Relaxed structures from a DFT study of RuCpEt(CO)2 adsorbed on hydroxylated monoclinic HfO2(-111), with 2.3 terminal OH and 2.3 bridging OH per nm²

They can include metastable forms and reference structures, such as a clean host or a free molecule. Learned potentials proposed many of the starting structures, and made any amorphous part.

A slab (C9H22Hf36O80Ru), relaxed in r2SCAN+rVV10 with the first 45 atoms held:
148
Lattice="11.8704 0 0 -4.9449 11.0328 0 0 0 32" pbc="T T F"
H 5.751 0.775 5.004
H 0.148 4.439 5
H 6.411 8.122 5.001
O 6.536 0.742 5.556
O 0.933 4.409 5.553
O 7.196 8.091 5.554
H 7.313 2.317 5.789
H 1.708 5.995 5.787
H -3.897 9.674 5.787
O 7.827 3.063 6.194
O 2.221 6.74 6.193
O -3.384 10.418 6.194
O 10.59 0.437 6.717
O 4.985 4.115 6.717
O -0.62 7.793 6.717
O 4.18 0.523 6.891
O -1.425 4.201 6.891
O 4.84 7.878 6.891
O 1.743 1.992 7.309
Hf 9.5 2.307 7.263
O 8.008 5.67 7.308
Hf 3.895 5.984 7.263
O 2.403 9.348 7.307
Hf -1.71 9.662 7.263
Hf 6.26 0.164 7.485
O 8.253 0.694 7.528
Hf 3.756 2.563 7.468
Hf 0.655 3.841 7.484
O 2.648 4.372 7.528
Hf -1.849 6.241 7.467
Hf 6.92 7.519 7.484
O -2.957 8.05 7.527
Hf 4.416 9.918 7.467
Hf 0.508 0.409 7.787
Hf 6.774 4.087 7.787
Hf 1.168 7.764 7.787
O 5.817 2.115 8.188
O 0.213 5.793 8.187
O 6.478 9.47 8.187
O -0.555 2.245 8.378
O 5.71 5.923 8.378
O 0.104 9.6 8.378
O 8.502 3.201 8.729
O 2.897 6.879 8.728
O -2.708 10.556 8.728
O 3.697 2.764 9.434
O -1.906 6.449 9.437
O 4.362 10.12 9.433
O 6.612 0.148 9.786
O 1.007 3.828 9.787
O 7.278 7.503 9.793
O 0.207 0.298 9.939
O 6.469 3.975 9.937
O 0.864 7.656 9.943
Hf 5.491 1.975 10.293
Hf -0.119 5.659 10.301
Hf 6.156 9.331 10.296
Hf -0.267 2.278 10.543
Hf 5.998 5.954 10.543
O 4.223 0.413 10.612
O -1.383 4.09 10.612
O 4.887 7.768 10.615
Hf 0.389 9.636 10.567
O 9.627 1.68 10.675
O 4.018 5.359 10.671
Hf 2.906 7.173 10.747
O -1.584 9.034 10.688
Hf 8.511 3.491 10.751
Hf -2.694 10.85 10.754
Hf 8.362 0.119 10.98
Hf 2.755 3.799 10.98
Hf -2.843 7.467 10.998
O 2.432 9.153 11.346
O 1.77 1.794 11.354
O 8.034 5.465 11.354
O 7.231 1.946 11.507
O 1.628 5.633 11.506
O -3.967 9.309 11.511
O 4.553 3.005 11.843
O 5.213 10.36 11.842
O -1.06 6.665 11.866
O -0.275 2.551 12.573
O 5.979 6.2 12.574
O 0.381 9.911 12.597
O 8.8 3.505 12.912
O 3.208 7.2 12.912
O -2.393 10.894 12.941
O 2.423 3.675 13.072
O -3.198 7.321 13.093
O 3.099 11.017 13.078
Hf 1.473 1.688 13.505
Hf 7.732 5.348 13.502
Hf 2.13 9.041 13.486
O 6.257 8.744 13.73
O 5.596 1.393 13.779
Hf 7.591 1.921 13.802
Hf 4.497 3.221 13.801
O 0.001 5.069 13.797
Hf 1.986 5.611 13.794
Hf -1.121 6.883 13.846
Hf -3.61 9.284 13.792
Hf 5.161 10.561 13.805
O 0.242 0.098 13.985
Hf -1.262 3.461 14.037
O 6.512 3.766 14.015
Hf 5.01 7.148 14.03
O 0.913 7.452 13.997
Hf -0.61 10.841 14.108
O -1.548 8.898 14.344
O 9.669 1.567 14.417
O 4.063 5.248 14.411
O 3.256 1.71 14.55
O -2.36 5.306 14.551
O 3.925 9.013 14.58
O 0.419 2.708 15.107
O 6.684 6.39 15.101
O 1.16 10.065 15.071
H 0.937 3.448 15.507
H 7.196 7.139 15.499
H 1.663 10.827 15.468
O 7.343 1.317 15.747
O 7.946 8.744 15.733
O 1.772 5.038 15.761
H 2.647 4.907 16.141
H 8.177 1.278 16.224
H -0.136 6.793 16.18
H -3.175 8.766 16.332
H -1.87 7.227 16.411
O -1.147 10.721 16.474
H 2.395 8.616 16.752
H -1.571 4.824 16.901
C -0.957 6.892 16.905
C -0.83 9.792 17.116
C -1.207 5.574 17.613
C 2.018 8.436 17.747
H 1.717 6.239 17.776
H -0.304 5.175 18.076
Ru -0.225 8.461 18.197
C 1.682 7.178 18.309
H -1.972 5.672 18.387
H 1.916 10.499 18.607
C 1.764 9.438 18.738
C -1.846 8.386 19.104
C 1.202 7.389 19.627
O -2.838 8.346 19.683
C 1.262 8.797 19.896
H 0.868 6.626 20.312
H 0.978 9.278 20.818

A slab (C9H22Hf36O80Ru), relaxed in r2SCAN+rVV10 with the first 45 atoms held:
148
Lattice="11.8704 0 0 -4.9449 11.0328 0 0 0 32" pbc="T T F"
H 5.751 0.775 5.004
H 0.148 4.439 5
H 6.411 8.122 5.001
O 6.536 0.742 5.556
O 0.933 4.409 5.553
O 7.196 8.091 5.554
H 7.313 2.317 5.789
H 1.708 5.995 5.787
H -3.897 9.674 5.787
O 7.827 3.063 6.194
O 2.221 6.74 6.193
O -3.384 10.418 6.194
O 10.59 0.437 6.717
O 4.985 4.115 6.717
O -0.62 7.793 6.717
O 4.18 0.523 6.891
O -1.425 4.201 6.891
O 4.84 7.878 6.891
O 1.743 1.992 7.309
Hf 9.5 2.307 7.263
O 8.008 5.67 7.308
Hf 3.895 5.984 7.263
O 2.403 9.348 7.307
Hf -1.71 9.662 7.263
Hf 6.26 0.164 7.485
O 8.253 0.694 7.528
Hf 3.756 2.563 7.468
Hf 0.655 3.841 7.484
O 2.648 4.372 7.528
Hf -1.849 6.241 7.467
Hf 6.92 7.519 7.484
O -2.957 8.05 7.527
Hf 4.416 9.918 7.467
Hf 0.508 0.409 7.787
Hf 6.774 4.087 7.787
Hf 1.168 7.764 7.787
O 5.817 2.115 8.188
O 0.213 5.793 8.187
O 6.478 9.47 8.187
O -0.555 2.245 8.378
O 5.71 5.923 8.378
O 0.104 9.6 8.378
O 8.502 3.201 8.729
O 2.897 6.879 8.728
O -2.708 10.556 8.728
O 3.698 2.764 9.433
O -1.905 6.448 9.434
O 4.36 10.124 9.437
O 6.617 0.146 9.79
O 1.009 3.825 9.786
O 7.272 7.509 9.79
O 0.203 0.297 9.938
O 6.47 3.979 9.942
O 0.867 7.655 9.938
Hf 5.493 1.975 10.293
Hf -0.114 5.656 10.294
Hf 6.149 9.335 10.302
Hf -0.267 2.275 10.544
Hf 0.392 9.632 10.544
O 4.224 0.411 10.615
O -1.379 4.092 10.614
Hf 5.996 5.96 10.565
O 4.882 7.768 10.614
O 9.626 1.682 10.68
Hf 8.511 3.501 10.747
O 4.022 5.355 10.683
O -1.585 9.037 10.676
Hf 2.911 7.169 10.753
Hf -2.7 10.846 10.751
Hf 8.369 0.118 10.993
Hf 2.755 3.792 10.982
Hf -2.852 7.477 10.986
O 8.038 5.481 11.347
O 1.771 1.786 11.351
O 2.43 9.146 11.358
O 7.237 1.954 11.502
O 1.633 5.628 11.502
O -3.979 9.307 11.515
O 4.545 2.992 11.841
O -1.052 6.686 11.846
O 5.213 10.353 11.865
O -0.273 2.537 12.572
O 5.988 6.232 12.596
O 0.376 9.892 12.578
O 8.809 3.535 12.906
O 3.207 7.194 12.933
O -2.407 10.874 12.925
O 2.412 3.644 13.075
O -3.169 7.348 13.086
O 3.081 11.025 13.087
Hf 1.472 1.679 13.506
Hf 7.737 5.366 13.498
Hf 2.131 9.031 13.496
O 0 5.076 13.738
O 5.604 1.383 13.764
Hf 7.592 1.943 13.781
Hf 4.493 3.204 13.8
Hf 1.996 5.599 13.791
Hf -1.104 6.891 13.808
O 6.252 8.747 13.81
Hf -3.624 9.28 13.822
Hf 5.151 10.573 13.841
O 0.246 0.099 14.015
Hf -1.258 3.48 14.021
O 6.508 3.772 13.976
O 0.907 7.453 14.011
Hf -0.603 10.821 14.037
Hf 4.997 7.139 14.11
O 9.666 1.595 14.388
O 4.063 5.198 14.354
O -1.543 8.928 14.429
O 3.899 9.031 14.535
O 3.26 1.656 14.576
O -2.329 5.343 14.565
O 0.424 2.728 15.096
O 6.751 6.365 15.083
O 1.087 10.074 15.119
H 0.943 3.475 15.492
H 7.248 7.104 15.512
H 1.613 10.833 15.474
O 7.354 1.399 15.745
O 1.728 5.04 15.735
O -3.889 8.713 15.769
H 8.222 1.392 16.161
H 2.544 4.992 16.241
H -3.082 8.676 16.291
H 4.352 10.795 16.297
O 4.447 7.067 16.447
H 5.969 10.031 16.451
H 11.165 1.445 16.775
C 5.188 10.593 16.975
C 4.397 7.947 17.216
H 1.403 9.433 17.491
C 10.708 0.834 17.561
H 7.494 0.729 18.069
H 9.948 1.44 18.063
H 11.487 0.618 18.296
Ru 4.254 9.289 18.424
C 1.989 9.64 18.375
C 2.603 10.879 18.688
C 5.975 8.962 19.044
C 2.282 8.728 19.44
O 7.037 8.759 19.435
H 1.955 7.702 19.5
C 3.3 10.74 19.917
H 8.8 0.479 20.425
C 3.091 9.402 20.385
H 3.482 8.984 21.299

A slab (C9H22Hf36O80Ru), relaxed in r2SCAN+rVV10 with the first 45 atoms held:
148
Lattice="11.8704 0 0 -4.9449 11.0328 0 0 0 32" pbc="T T F"
H 5.751 0.775 5.004
H 0.148 4.439 5
H 6.411 8.122 5.001
O 6.536 0.742 5.556
O 0.933 4.409 5.553
O 7.196 8.091 5.554
H 7.313 2.317 5.789
H 1.708 5.995 5.787
H -3.897 9.674 5.787
O 7.827 3.063 6.194
O 2.221 6.74 6.193
O -3.384 10.418 6.194
O 10.59 0.437 6.717
O 4.985 4.115 6.717
O -0.62 7.793 6.717
O 4.18 0.523 6.891
O -1.425 4.201 6.891
O 4.84 7.878 6.891
O 1.743 1.992 7.309
Hf 9.5 2.307 7.263
O 8.008 5.67 7.308
Hf 3.895 5.984 7.263
O 2.403 9.348 7.307
Hf -1.71 9.662 7.263
Hf 6.26 0.164 7.485
O 8.253 0.694 7.528
Hf 3.756 2.563 7.468
Hf 0.655 3.841 7.484
O 2.648 4.372 7.528
Hf -1.849 6.241 7.467
Hf 6.92 7.519 7.484
O -2.957 8.05 7.527
Hf 4.416 9.918 7.467
Hf 0.508 0.409 7.787
Hf 6.774 4.087 7.787
Hf 1.168 7.764 7.787
O 5.817 2.115 8.188
O 0.213 5.793 8.187
O 6.478 9.47 8.187
O -0.555 2.245 8.378
O 5.71 5.923 8.378
O 0.104 9.6 8.378
O 8.502 3.201 8.729
O 2.897 6.879 8.728
O -2.708 10.556 8.728
O 3.698 2.767 9.434
O -1.906 6.45 9.437
O 4.362 10.12 9.434
O 6.612 0.149 9.786
O 1.006 3.827 9.789
O 7.28 7.504 9.793
O 0.207 0.298 9.94
O 6.47 3.976 9.938
O 0.864 7.658 9.942
Hf 5.489 1.976 10.292
Hf -0.121 5.662 10.305
Hf 6.157 9.33 10.296
Hf -0.268 2.278 10.543
Hf 6 5.956 10.541
O 4.221 0.414 10.608
O -1.384 4.089 10.613
O 4.887 7.769 10.614
Hf 0.388 9.637 10.564
O 9.624 1.679 10.674
O 4.021 5.36 10.672
Hf 2.906 7.173 10.747
O -1.583 9.036 10.69
Hf 8.51 3.492 10.751
Hf -2.695 10.85 10.754
Hf 8.362 0.118 10.98
Hf 2.754 3.801 10.981
Hf -2.839 7.466 11.003
O 2.43 9.153 11.348
O 1.77 1.795 11.355
O 8.035 5.467 11.356
O 7.228 1.945 11.509
O 1.631 5.635 11.501
O -3.968 9.307 11.515
O 4.552 3.002 11.845
O 5.214 10.359 11.844
O -1.061 6.666 11.869
O -0.279 2.544 12.573
O 5.982 6.207 12.572
O 0.381 9.924 12.595
O 8.798 3.5 12.908
O 3.21 7.204 12.913
O -2.396 10.894 12.937
O 2.421 3.679 13.071
O -3.188 7.325 13.101
O 3.099 11.018 13.08
Hf 1.47 1.691 13.504
Hf 7.732 5.347 13.504
Hf 2.129 9.04 13.487
O 6.258 8.748 13.74
O 5.597 1.4 13.799
Hf 7.589 1.924 13.796
Hf 4.493 3.227 13.802
O -0.003 5.069 13.778
Hf 1.982 5.616 13.799
Hf -3.61 9.284 13.795
Hf 5.162 10.563 13.806
Hf -1.121 6.879 13.863
O 0.244 0.098 13.998
Hf -1.264 3.466 14.035
O 6.511 3.769 14.012
Hf 5.011 7.146 14.027
O 0.909 7.458 13.974
Hf -0.614 10.842 14.1
O 9.67 1.567 14.419
O 4.063 5.251 14.413
O -1.546 8.916 14.376
O 3.253 1.713 14.545
O -2.366 5.294 14.551
O 3.924 9.016 14.587
O 0.418 2.716 15.106
O 6.682 6.389 15.1
O 1.147 10.065 15.073
H 0.934 3.462 15.502
H 7.199 7.143 15.487
H 1.664 10.819 15.458
O 7.96 8.703 15.729
O 7.374 1.327 15.757
O 1.75 5.057 15.755
H 8.25 1.297 16.156
H 2.601 4.952 16.191
O -0.768 6.796 16.304
H -3.13 8.657 16.285
O -1.179 10.83 16.539
H 2.969 8.583 16.923
C -0.36 7.562 17.075
C -0.685 10.06 17.265
H 2.244 11.016 17.744
C 2.551 8.817 17.891
Ru 0.271 8.841 18.224
H -2.829 7.518 18.273
C 2.175 10.108 18.327
H -3.048 9.25 18.528
H 2.399 6.827 18.914
C 2.239 7.894 18.942
C -2.738 8.32 19.009
C -1.338 8.412 19.581
C 1.632 9.998 19.647
H -3.47 8.108 19.797
C 1.69 8.628 20.023
H -1.063 7.472 20.065
H -1.281 9.207 20.33
H 1.271 10.812 20.255
H 1.335 8.213 20.954

A slab (C9H22Hf36O80Ru), relaxed in r2SCAN+rVV10 with the first 45 atoms held:
148
Lattice="11.8704 0 0 -4.9449 11.0328 0 0 0 32" pbc="T T F"
H 5.751 0.775 5.004
H 0.148 4.439 5
H 6.411 8.122 5.001
O 6.536 0.742 5.556
O 0.933 4.409 5.553
O 7.196 8.091 5.554
H 7.313 2.317 5.789
H 1.708 5.995 5.787
H -3.897 9.674 5.787
O 7.827 3.063 6.194
O 2.221 6.74 6.193
O -3.384 10.418 6.194
O 10.59 0.437 6.717
O 4.985 4.115 6.717
O -0.62 7.793 6.717
O 4.18 0.523 6.891
O -1.425 4.201 6.891
O 4.84 7.878 6.891
O 1.743 1.992 7.309
Hf 9.5 2.307 7.263
O 8.008 5.67 7.308
Hf 3.895 5.984 7.263
O 2.403 9.348 7.307
Hf -1.71 9.662 7.263
Hf 6.26 0.164 7.485
O 8.253 0.694 7.528
Hf 3.756 2.563 7.468
Hf 0.655 3.841 7.484
O 2.648 4.372 7.528
Hf -1.849 6.241 7.467
Hf 6.92 7.519 7.484
O -2.957 8.05 7.527
Hf 4.416 9.918 7.467
Hf 0.508 0.409 7.787
Hf 6.774 4.087 7.787
Hf 1.168 7.764 7.787
O 5.817 2.115 8.188
O 0.213 5.793 8.187
O 6.478 9.47 8.187
O -0.555 2.245 8.378
O 5.71 5.923 8.378
O 0.104 9.6 8.378
O 8.502 3.201 8.729
O 2.897 6.879 8.728
O -2.708 10.556 8.728
O 3.701 2.772 9.439
O -1.906 6.444 9.434
O 4.359 10.122 9.434
O 6.612 0.152 9.788
O 1.012 3.825 9.792
O 7.274 7.502 9.784
O 0.206 0.3 9.939
O 6.471 3.977 9.941
O 0.865 7.654 9.939
Hf 5.486 1.982 10.306
Hf -0.112 5.654 10.296
Hf 6.152 9.332 10.295
Hf -0.266 2.278 10.545
Hf 5.998 5.954 10.547
Hf 0.392 9.634 10.546
O 4.223 0.414 10.614
O -1.38 4.091 10.614
O 4.885 7.768 10.615
O 9.624 1.682 10.676
O 4.023 5.358 10.683
O -1.584 9.036 10.676
Hf 8.512 3.495 10.751
Hf 2.907 7.173 10.75
Hf -2.699 10.848 10.752
Hf 8.361 0.119 10.983
Hf 2.764 3.793 11
Hf -2.849 7.474 10.983
O 2.429 9.152 11.35
O 1.772 1.792 11.358
O 8.037 5.472 11.355
O 7.235 1.951 11.512
O 1.635 5.629 11.505
O -3.976 9.303 11.501
O -1.056 6.685 11.844
O 5.211 10.361 11.847
O 4.55 2.998 11.872
O -0.282 2.534 12.574
O 5.992 6.221 12.578
O 0.383 9.905 12.576
O 8.809 3.527 12.919
O 3.201 7.211 12.916
O -2.408 10.864 12.917
O 2.423 3.659 13.099
O -3.177 7.337 13.084
O 3.086 11.015 13.082
Hf 1.466 1.674 13.504
Hf 7.738 5.361 13.507
Hf 2.134 9.039 13.504
O -0.015 5.07 13.727
O 6.259 8.749 13.744
O 5.597 1.396 13.794
Hf 7.597 1.927 13.796
Hf 1.983 5.614 13.795
Hf -1.112 6.887 13.808
Hf -3.619 9.28 13.806
Hf 5.156 10.566 13.81
Hf 4.484 3.22 13.858
O 0.242 0.094 14.009
Hf -1.257 3.469 14.035
O 6.516 3.776 13.996
Hf 5.005 7.148 14.037
O 0.898 7.455 13.985
Hf -0.603 10.812 14.049
O 9.668 1.569 14.398
O 4.052 5.264 14.395
O -1.543 8.919 14.412
O 3.242 1.637 14.557
O -2.344 5.339 14.58
O 3.926 9.02 14.571
O 0.425 2.722 15.102
O 6.688 6.393 15.103
O 1.098 10.055 15.09
H 0.93 3.492 15.479
H 7.204 7.146 15.498
H 1.614 10.799 15.494
O 7.338 1.338 15.736
O 1.671 5.058 15.723
O 7.971 8.694 15.736
H 5.335 2.284 16.071
H 8.125 1.276 16.284
H 2.454 5.007 16.281
H -3.107 8.666 16.278
C 4.924 3.071 16.695
H 3.78 0.378 16.864
H 2.792 2.487 17.031
H 6.748 4.317 17.056
C 3.62 3.137 17.271
C 5.72 4.1 17.3
H 0.257 10.601 17.537
C -0.776 10.882 17.745
H -1.351 9.952 17.841
C 3.615 4.18 18.229
C 4.919 4.781 18.237
H 2.77 4.484 18.828
Ru 5.114 2.56 18.888
H 5.227 5.61 18.854
C 4.043 0.696 19.002
O 7.676 1.009 18.975
C 6.686 1.598 18.968
H 3.002 0.969 19.189
H 4.383 0.12 19.863
C 5.044 2.632 20.736
O 4.994 2.691 21.884
